Relaxed structures from a DFT study of gaseous Mo(O)EtCl; name: chloro(ethyl)oxomolybdenum

They can include metastable forms and fragments. An ion may have rearranged or come apart. Learned potentials proposed many of the starting structures.

The neutral form of Mo(O)EtCl (2 C, 1 Cl, 5 H, 1 Mo and 1 O atoms, singlet), relaxed in ωB97X-D3(BJ):
10
pbc="F F F"
Mo 0.185 -1.31 -0.138
O -0.276 -1.791 -1.638
C 0.448 0.985 -0.185
C -0.841 0.47 0.322
H 1.074 1.548 0.506
H 0.414 1.462 -1.161
H 1.299 0.089 -0.422
H -1.714 0.661 -0.293
H -1.046 0.603 1.382
Cl 0.458 -2.718 1.627

The cation of Mo(O)EtCl (2 C, 1 Cl, 5 H, 1 Mo and 1 O atoms, charge +1, doublet), relaxed in ωB97X-D3(BJ):
10
pbc="F F F"
Mo -0.247 -1.333 -0.186
O -1.146 -1.5 -1.524
C -0.413 0.939 0.557
C 0.667 0.502 -0.382
H -1.145 1.619 0.125
H -1.13 0.056 0.872
H -0.073 1.26 1.54
H 0.63 0.91 -1.388
H 1.676 0.468 0.029
Cl 1.181 -2.921 0.355

The anion of Mo(O)EtCl (2 C, 1 Cl, 5 H, 1 Mo and 1 O atoms, charge -1, doublet), relaxed in ωB97X-D3(BJ):
10
pbc="F F F"
Mo 0.336 -1.014 -0.363
O -0.197 -1.579 -1.854
C 0.24 1.115 -0.207
C -0.895 0.508 0.478
H 1.023 1.596 0.373
H 0.064 1.604 -1.163
H 2.061 -0.796 -0.332
H -1.881 0.576 0.021
H -0.926 0.524 1.567
Cl 0.174 -2.535 1.48
